Relaxed structures from a DFT study of randomly placed Al atoms on Ta sites in Ta2N (P-3m1); 6.1 per 100 lattice sites, or 9% of the Ta sites

They can include metastable forms, forms that only their symmetry keeps from distorting, and reference structures, such as a clean host or a free molecule. Many lattices were held, and may come from another functional. Learned potentials proposed many of the starting structures, and made any amorphous part.

A periodic cell (12 Al, 66 N and 120 Ta atoms), relaxed in PBEsol with the lattice free:
198
Lattice="6.0915 -5.2751 9.6961 9.1319 10.5602 0.0086 -7.6046 7.9237 9.6966" pbc="T T T"
N 9.114 10.564 0.024
Ta -0.016 1.775 1.231
Ta 7.569 9.706 1.248
Ta 4.531 4.401 1.263
Ta 6.067 7.077 1.276
Al 4.518 6.203 3.512
Ta 1.515 0.914 3.608
Ta 4.56 0.908 3.618
Ta -0.009 3.531 3.588
Ta 3.05 3.576 3.6
Ta 6.076 3.57 3.625
Ta 1.554 6.194 3.582
Ta 7.567 6.165 3.615
Ta 3.057 8.774 3.576
Ta 6.083 8.781 3.621
Ta 9.118 8.801 3.604
Ta 4.549 11.422 3.602
Ta 7.595 11.427 3.604
N 6.004 5.337 4.832
N 9.124 10.57 4.85
N 3.032 0.023 4.858
N -1.51 2.642 4.852
N 1.529 2.674 4.85
N 4.541 2.693 4.858
N 7.6 2.652 4.854
N 0.038 5.282 4.85
N 3.089 5.389 4.864
N 9.126 5.356 4.858
N 4.515 7.84 4.866
N 7.648 7.886 4.887
N 10.559 7.874 4.879
N 1.606 7.969 4.892
N 3.007 10.501 4.871
N 6.071 10.553 4.864
N 4.58 13.176 4.86
Ta 1.509 -0.899 6.08
Ta 4.555 -0.878 6.084
Ta 0.02 1.771 6.106
Ta 3.041 1.76 6.098
Ta 6.077 1.785 6.09
Ta -1.508 4.408 6.097
Ta 1.539 4.436 6.115
Ta 4.563 4.443 6.13
Ta 7.597 4.437 6.083
Ta 12.135 7.038 6.074
Ta 0.067 7.077 6.069
Ta 6.103 7.05 6.104
Ta 4.538 9.636 6.115
Ta 7.612 9.667 6.094
Ta 3.016 12.282 6.078
Ta 6.093 12.297 6.099
Ta 4.568 14.931 6.106
Al 9.121 7.039 6.243
Al 3.055 7.06 6.164
Al 1.543 9.678 6.206
Al 3.071 3.56 8.328
Al -4.576 6.173 8.311
Ta 3.047 -1.773 8.438
Ta 7.611 0.898 8.446
Ta 9.168 3.52 8.444
Al 12.136 3.55 8.357
Al 4.578 6.131 8.351
Ta 10.684 6.133 8.432
Ta 1.568 6.153 8.432
Ta 13.696 6.151 8.45
Ta 0.005 8.804 8.429
Ta 3.078 8.783 8.43
Ta -1.53 11.45 8.441
Ta 1.535 11.457 8.439
Ta 6.084 -1.758 8.462
Ta 1.545 0.907 8.474
Ta 4.577 0.891 8.468
Ta -3.039 3.546 8.456
Ta 0.031 3.535 8.468
Ta 6.061 3.537 8.474
Ta 7.616 6.134 8.469
Ta -1.52 6.168 8.461
Ta -3.061 8.797 8.478
Ta 6.097 8.764 8.459
Ta 9.142 8.799 8.459
Ta 4.575 11.443 8.458
Ta 7.619 11.446 8.461
Ta -0.017 14.133 8.464
Ta 3.038 14.111 8.454
N 4.493 -2.688 9.72
N 7.601 -2.546 9.732
N 3.056 -0.002 9.694
N 6.166 -0.044 9.724
N 9.076 -0.02 9.714
N -1.515 2.648 9.687
N 7.629 2.64 9.68
N 1.623 2.699 9.663
N 4.505 2.679 9.678
N 10.712 2.733 9.695
N 9.22 5.249 9.717
N -3.106 5.328 9.672
N 0.033 5.302 9.685
N 3.121 5.272 9.663
N 6.033 5.314 9.675
N 12.122 5.276 9.735
N -4.572 7.837 9.675
N 4.558 7.812 9.663
N -1.511 7.935 9.7
N 1.542 7.921 9.695
N 7.64 7.899 9.707
N 10.727 7.859 9.725
N 3.026 10.546 9.686
N 9.144 10.546 9.697
N -3.041 10.592 9.701
N 0.008 10.579 9.709
N 6.105 10.55 9.689
N -1.53 13.22 9.713
N 1.51 13.188 9.692
N 4.563 13.216 9.696
N -0.107 15.897 9.679
N 3.115 15.896 9.668
Ta 4.584 -0.904 10.926
Ta 6.105 1.731 10.918
Ta 0.02 1.767 10.917
Ta 9.132 1.767 10.924
Ta -1.511 4.409 10.928
Ta 1.534 4.407 10.938
Ta 7.641 4.397 10.897
Ta -6.098 7.047 10.949
Ta 0.009 7.041 10.939
Ta 6.107 7.028 10.937
Ta 9.189 7.005 10.95
Ta -4.592 9.695 10.917
Ta 4.57 9.663 10.906
Ta 7.63 9.669 10.937
Ta 10.677 9.655 10.933
Ta 3.038 12.321 10.933
Ta 6.098 12.315 10.934
Ta 1.506 14.976 10.908
Ta 3.059 1.757 10.953
Ta 4.582 4.392 10.954
Al 10.694 4.392 11.04
Ta 3.061 7.035 10.971
Ta -3.048 7.053 10.952
Ta -1.529 9.694 10.953
Ta 1.526 9.674 10.955
Ta -0.018 12.351 10.961
Ta 4.558 14.97 10.951
Al 7.615 -0.86 11.087
Al 12.161 6.991 11.079
Ta 3.047 -1.745 13.3
Ta 1.532 0.88 13.294
Ta 4.606 0.899 13.315
Ta 0.02 3.523 13.309
Ta 3.081 3.528 13.323
Ta 6.112 3.522 13.294
Ta 7.617 6.142 13.286
Ta -4.583 6.179 13.325
Ta -1.525 6.167 13.302
Ta 1.549 6.167 13.313
Ta 4.594 6.16 13.313
Ta 0.012 8.821 13.306
Ta 3.061 8.81 13.329
Ta 6.103 8.787 13.293
Ta 9.147 8.783 13.318
Ta 4.567 11.44 13.282
Ta 7.621 11.43 13.297
Ta 1.516 11.453 13.305
Ta 3.027 14.092 13.289
Ta 6.097 14.087 13.309
N 3.051 0.006 14.543
N -1.525 2.623 14.543
N -3.053 5.284 14.543
N 0.014 5.287 14.543
N -1.523 7.933 14.543
N 1.528 7.928 14.546
N 3.061 10.58 14.549
N 6.087 10.56 14.544
N 4.56 13.192 14.532
N 1.539 2.632 14.555
N 4.589 2.65 14.561
N 3.064 5.275 14.563
N 6.18 5.301 14.597
N 4.662 7.882 14.585
N 7.553 7.879 14.572
N 9.147 10.563 14.553
Ta -0.013 1.76 15.794
Ta 3.079 1.771 15.801
Ta -1.534 4.403 15.768
Ta 1.54 4.393 15.805
Ta 4.632 4.425 15.782
Ta 0.011 7.044 15.784
Ta 3.073 7.04 15.77
Ta 1.522 9.698 15.781
Ta 4.577 9.656 15.797
Ta 7.604 9.668 15.806
Ta 3.015 12.346 15.783
Ta 6.08 12.323 15.813
Al 6.126 7.013 15.927
Ta 1.519 6.18 18.149
Ta 3.064 8.824 18.136
Ta 0.001 3.53 18.176
Ta 7.592 11.457 18.194

A periodic cell (12 Al, 66 N and 120 Ta atoms), relaxed in PBEsol with the lattice free:
198
Lattice="10.6633 7.9173 0.0007 -4.5594 7.9044 9.7072 7.6078 -7.9041 9.7098" pbc="T T T"
Ta 3.064 1.755 1.244
Ta 4.594 4.404 1.227
Ta 9.121 6.999 1.254
Al 7.621 4.394 1.384
Al 9.137 8.815 3.449
Ta 3.032 -1.727 3.602
Ta 1.483 0.908 3.603
Ta 4.546 0.9 3.609
Ta 7.609 0.909 3.603
Ta -0.035 3.518 3.607
Ta 3.021 3.543 3.594
Ta 6.066 3.54 3.584
Ta 9.143 3.533 3.595
Ta 4.565 6.174 3.595
Ta 7.601 6.205 3.603
Ta 10.623 6.199 3.606
N 4.556 2.674 4.849
N 12.169 5.31 4.84
N 7.643 7.944 4.843
N 10.579 7.984 4.825
N 9.134 10.464 4.815
N 4.556 -2.624 4.855
N 3.015 0.035 4.851
N 6.086 0.031 4.858
N 9.13 0.013 4.861
N 1.499 2.72 4.877
N 7.592 2.678 4.855
N 10.645 2.661 4.855
N 0.074 5.308 4.901
N 2.994 5.264 4.866
N 6.073 5.286 4.854
N 9.102 5.292 4.856
N 4.564 7.991 4.876
Ta 6.086 -3.521 6.098
Ta 7.606 -0.871 6.112
Ta 4.536 -0.849 6.097
Ta -0.027 1.797 6.114
Ta 3.019 1.819 6.106
Ta 6.074 1.773 6.118
Ta 9.117 1.777 6.104
Ta 12.183 1.754 6.096
Ta -1.493 4.408 6.052
Ta 4.52 4.419 6.123
Ta 7.587 4.44 6.116
Ta 10.648 4.419 6.088
Ta 13.695 4.414 6.091
Ta 3.022 7.043 6.099
Ta 6.069 7.074 6.115
Ta 9.131 7.064 6.118
Ta 12.161 7.062 6.09
Ta 7.596 9.691 6.085
Al 1.49 4.436 6.234
Al 0.02 6.977 6.235
Al 4.535 9.69 6.228
Al 1.533 0.902 8.31
Al 6.072 3.569 8.342
Al 4.602 6.13 8.328
Ta 16.75 0.876 8.448
Ta 12.16 3.531 8.447
Ta 15.217 3.53 8.444
Ta 1.588 6.154 8.449
Ta 4.593 11.42 8.434
Ta 7.607 -4.389 8.467
Ta 3.02 -1.722 8.461
Ta 6.068 -1.743 8.46
Ta 9.137 -1.741 8.466
Ta 12.188 -1.747 8.475
Ta 4.539 0.911 8.477
Ta 7.583 0.925 8.477
Ta 10.646 0.903 8.476
Ta 13.692 0.887 8.465
Ta 0.039 3.498 8.457
Ta 3.087 3.534 8.457
Ta 9.11 3.54 8.455
Ta -1.495 6.119 8.46
Ta 7.593 6.122 8.512
Ta 10.659 6.183 8.46
Ta 0.03 8.782 8.462
Ta 3.079 8.764 8.455
Ta 6.107 8.752 8.456
Ta 9.161 8.786 8.484
Ta 7.625 11.415 8.458
Ta 6.104 14.047 8.477
N 6.067 -5.283 9.702
N 9.132 -5.281 9.707
N 13.784 -2.673 9.734
N 4.542 -2.631 9.702
N 7.594 -2.628 9.706
N 10.657 -2.631 9.709
N 2.963 0.037 9.681
N 6.066 0.016 9.704
N 9.121 0.031 9.71
N 12.174 0.008 9.714
N 15.232 -0.007 9.696
N 1.54 2.574 9.686
N 4.618 2.681 9.703
N 7.545 2.702 9.692
N 10.633 2.746 9.73
N 13.697 2.657 9.697
N 6.046 5.23 9.678
N 9.213 5.228 9.741
N 0.041 5.267 9.715
N 3.127 5.304 9.694
N 12.123 5.263 9.714
N 4.592 7.831 9.686
N -1.498 7.89 9.716
N 1.558 7.892 9.723
N 7.62 7.912 9.713
N 10.742 7.947 9.685
N 0.038 10.536 9.71
N 6.093 10.535 9.705
N 3.08 10.615 9.734
N 9.17 10.555 9.707
N 4.505 13.131 9.732
N 7.648 13.182 9.71
N 6.096 15.814 9.707
Ta 7.606 -6.152 10.94
Ta 9.131 -3.514 10.942
Ta 4.557 -0.861 10.944
Ta 7.598 -0.863 10.935
Ta 10.65 -0.867 10.945
Ta 13.708 -0.885 10.945
Ta 12.141 1.784 10.929
Ta 13.668 4.406 10.943
Ta 9.156 6.998 10.94
Ta 6.089 12.297 10.944
Ta 6.054 -3.513 10.958
Ta 3.051 1.747 10.964
Ta 6.092 1.774 10.977
Ta 9.128 1.79 10.958
Ta 15.195 1.77 10.957
Ta -1.502 4.385 10.959
Ta 1.558 4.38 10.961
Ta 4.59 4.394 10.981
Ta 7.616 4.411 10.989
Ta -3.046 7.019 10.959
Ta 0.027 7.018 10.971
Ta 3.08 7.016 10.972
Ta 6.115 7.043 10.966
Ta 12.174 7.028 10.968
Ta 1.569 9.676 10.95
Ta 4.575 9.668 10.96
Ta 7.635 9.654 10.958
Ta 10.684 9.663 10.965
Al 10.658 4.411 11.08
Al 9.215 3.527 13.228
Al 13.724 6.13 13.164
Ta 6.077 -1.771 13.322
Ta 9.119 -1.74 13.309
Ta 1.568 0.837 13.349
Ta 7.638 0.894 13.325
Ta 10.653 0.909 13.316
Ta 13.699 0.898 13.312
Ta 0.016 3.514 13.326
Ta 3.074 3.502 13.333
Ta 12.198 3.53 13.283
Ta 15.228 3.529 13.348
Ta 7.66 6.117 13.329
Ta 10.7 6.134 13.305
Ta 1.535 6.161 13.339
Ta 4.597 6.153 13.34
Ta 6.116 8.788 13.332
Ta 9.159 8.778 13.32
Ta 7.625 11.443 13.313
Ta 4.588 0.842 13.351
Ta 6.138 3.489 13.357
N 4.484 -2.611 14.529
N 3.067 -0.112 14.551
N 6.183 -0.057 14.591
N 9.093 -0.028 14.585
N 1.541 2.626 14.564
N 4.596 2.623 14.573
N 13.621 2.614 14.588
N 7.702 2.657 14.555
N 10.676 2.706 14.577
N 9.222 5.16 14.559
N 3.063 5.267 14.574
N 6.117 5.263 14.58
N 12.189 5.254 14.567
N 7.639 7.899 14.563
N 10.68 7.879 14.565
N 9.146 10.549 14.561
Ta 4.598 -0.915 15.806
Ta 3.076 1.731 15.797
Ta 6.132 1.71 15.805
Ta 9.179 1.745 15.787
Ta 4.592 4.372 15.82
Ta 7.656 4.375 15.815
Ta 13.683 4.365 15.814
Ta 6.107 7.028 15.809
Ta 9.166 6.99 15.799
Ta 12.198 6.999 15.804
Ta 10.677 9.653 15.796
Al 10.663 4.339 15.882
Ta 10.671 6.144 18.141
Ta 4.585 0.859 18.17
Ta 6.108 3.512 18.18
Ta 9.164 3.5 18.166

A periodic cell (12 Al, 66 N and 120 Ta atoms), relaxed in PBEsol with the lattice free:
198
Lattice="-6.0823 5.273 9.7057 -10.6654 -7.9119 -4.8646 3.0472 -10.5319 9.7018" pbc="T T T"
Al -4.568 -4.392 -1.387
Ta -10.672 -9.685 -1.26
Ta -12.18 -7.004 -1.268
Ta -9.137 -7.008 -1.262
Ta -7.597 -4.39 -1.246
N -9.141 -10.545 -0.016
N -10.658 -7.908 -0.015
N -7.624 -7.918 -0.014
N -12.193 -5.257 -0.001
N -9.139 -5.264 -0.007
N -6.017 -5.214 -0.039
N -4.584 -2.704 -0.026
Ta -7.615 -11.454 1.21
Ta -9.136 -8.795 1.232
Ta -6.094 -8.81 1.225
Ta -4.568 -6.155 1.236
Ta -10.671 -6.122 1.229
Ta -7.618 -6.141 1.211
Ta -9.152 -3.477 1.243
Ta -4.563 -0.878 1.24
Ta -1.504 -0.872 1.239
Ta -6.1 -3.528 1.261
Ta -3.059 -3.505 1.266
Al -6.09 -1.742 3.459
Ta -7.627 -14.941 3.612
Ta -9.164 -12.32 3.601
Ta -6.088 -12.297 3.586
Ta -10.665 -9.668 3.578
Ta -7.615 -9.67 3.595
Ta -4.569 -9.655 3.613
Ta -12.183 -7.028 3.587
Ta -9.138 -7.014 3.589
Ta -6.096 -7.029 3.581
Ta -3.05 -7.018 3.6
Ta -13.698 -4.388 3.591
Ta -10.649 -4.383 3.596
Ta -7.6 -4.378 3.624
Ta -4.581 -4.372 3.62
Ta -1.531 -4.398 3.62
Ta -9.098 -1.76 3.598
Ta -3.064 -1.744 3.619
Ta -4.585 0.908 3.621
N -6.065 -15.81 4.833
N -7.625 -13.178 4.836
N -4.556 -13.192 4.843
N -9.145 -10.535 4.823
N -6.098 -10.539 4.844
N -7.621 -7.894 4.844
N -1.51 -7.895 4.843
N -12.171 -5.285 4.845
N -9.138 -5.294 4.847
N -10.661 -2.613 4.844
N -7.552 -2.593 4.836
N -4.651 -2.586 4.82
N -1.518 -2.634 4.846
N -6.088 -0.067 4.829
N -9.156 0.007 4.845
N -3.058 0.014 4.843
N -12.203 -10.453 4.861
N -3.038 -10.544 4.854
N -13.613 -7.963 4.891
N -10.712 -7.934 4.851
N -4.565 -7.822 4.877
N -6.036 -5.314 4.875
N -3.116 -5.319 4.877
N 0.005 -5.288 4.853
N -15.217 -5.184 4.888
N -16.653 -2.677 4.873
N -13.751 -2.657 4.864
Ta -10.698 -11.4 6.044
Ta -7.616 -16.704 6.056
Ta -9.146 -14.062 6.089
Ta -6.097 -14.058 6.078
Ta -7.627 -11.417 6.067
Ta -4.572 -11.402 6.084
Ta -1.515 -11.416 6.098
Ta -9.166 -8.797 6.073
Ta -6.086 -8.762 6.084
Ta -3.037 -8.763 6.095
Ta 0.014 -8.786 6.107
Ta -13.714 -6.166 6.082
Ta -10.665 -6.163 6.106
Ta 1.553 -6.151 6.106
Ta -7.586 -6.141 6.107
Ta -1.558 -6.139 6.101
Ta -12.19 -3.519 6.081
Ta -9.133 -3.533 6.079
Ta -6.086 -3.525 6.099
Ta -3.071 -3.533 6.058
Ta -0.012 -3.528 6.1
Ta -13.705 -0.897 6.107
Ta -10.647 -0.892 6.111
Ta -7.616 -0.876 6.11
Ta -4.583 -0.881 6.108
Ta -1.535 -0.873 6.074
Ta -6.081 1.765 6.098
Ta -3.056 1.775 6.082
Al -12.168 -8.774 6.216
Al -4.575 -6.155 6.241
Al -15.22 -3.516 6.235
Al -13.674 -9.663 8.309
Al -9.137 -7.087 8.344
Al 0.002 -7.02 8.316
Ta -12.19 -12.264 8.445
Ta -9.142 -12.271 8.419
Ta -6.106 -12.273 8.446
Ta -10.642 -9.649 8.406
Ta -7.625 -9.643 8.43
Ta -15.194 -7.054 8.446
Ta -3.026 -7.033 8.446
Ta -13.671 -4.407 8.438
Ta -4.571 -4.383 8.443
Ta -3.034 -1.747 8.448
Ta -10.681 -14.901 8.477
Ta -7.617 -14.897 8.466
Ta -3.042 -12.297 8.451
Ta -0.013 -12.303 8.458
Ta -4.581 -9.65 8.455
Ta -1.513 -9.642 8.467
Ta 1.526 -9.643 8.491
Ta -12.144 -7.07 8.46
Ta -6.129 -7.051 8.453
Ta -10.638 -4.424 8.456
Ta -7.624 -4.421 8.46
Ta -1.524 -4.394 8.462
Ta -9.143 -1.754 8.454
Ta -12.169 -1.742 8.464
Ta -6.093 -1.747 8.476
Ta -7.622 0.877 8.473
Ta -4.546 0.888 8.502
Ta -6.069 3.52 8.47
N -4.565 -13.157 9.697
N -10.653 -13.061 9.721
N -7.626 -13.062 9.728
N -6.169 -10.564 9.719
N -12.154 -10.536 9.688
N -9.15 -10.531 9.744
N -3.053 -10.538 9.693
N -0.002 -10.539 9.702
N -13.682 -8.023 9.655
N -10.546 -7.935 9.702
N -7.721 -7.916 9.698
N -4.562 -7.885 9.699
N -1.472 -7.853 9.685
N 1.446 -7.853 9.679
N -9.131 -5.352 9.68
N -0.008 -5.357 9.674
N -12.168 -5.297 9.694
N -6.077 -5.289 9.704
N -3.055 -5.272 9.704
N -10.653 -2.642 9.693
N -7.617 -2.644 9.697
N -4.554 -2.641 9.706
N -9.201 0.043 9.673
N -6.081 0.004 9.712
N -7.609 2.64 9.712
Ta -9.136 -13.997 10.93
Ta -4.615 -11.391 10.945
Ta -12.139 -8.819 10.945
Ta -6.123 -8.788 10.937
Ta -3.054 -8.798 10.947
Ta -10.641 -6.196 10.939
Ta -9.131 -3.527 10.939
Ta -6.096 -3.518 10.95
Ta -7.614 -0.876 10.932
Ta -6.073 1.765 10.946
Al -10.612 -11.361 11.032
Al -7.696 -11.358 11.048
Al -9.141 -8.818 10.997
Ta -0.001 -8.777 10.957
Ta -7.622 -6.184 10.95
Ta -4.58 -6.153 10.966
Ta -1.51 -6.135 10.959
Ta -3.042 -3.512 10.965
Ta -4.563 -0.874 10.955
Al -3.029 -7.015 13.167
Ta -12.18 -12.289 13.281
Ta -9.135 -12.295 13.28
Ta -10.642 -9.661 13.271
Ta -4.545 -9.653 13.313
Ta -7.6 -9.649 13.257
Ta -9.117 -7.006 13.302
Ta -6.051 -7.023 13.321
Ta -7.596 -4.387 13.31
Ta -4.522 -4.377 13.33
Ta -6.055 -1.769 13.311
N -4.494 -7.861 14.527
N -1.591 -7.84 14.532
N -3.025 -5.323 14.533
N -4.492 -2.591 14.536
N -9.114 -10.527 14.557
N -7.607 -7.925 14.553
N -6.068 -5.25 14.555
Ta -9.13 -8.77 15.819
Ta -6.053 -8.765 15.798
Ta -4.549 -6.139 15.811
Ta -1.498 -6.11 15.793
Ta -3.01 -3.506 15.806
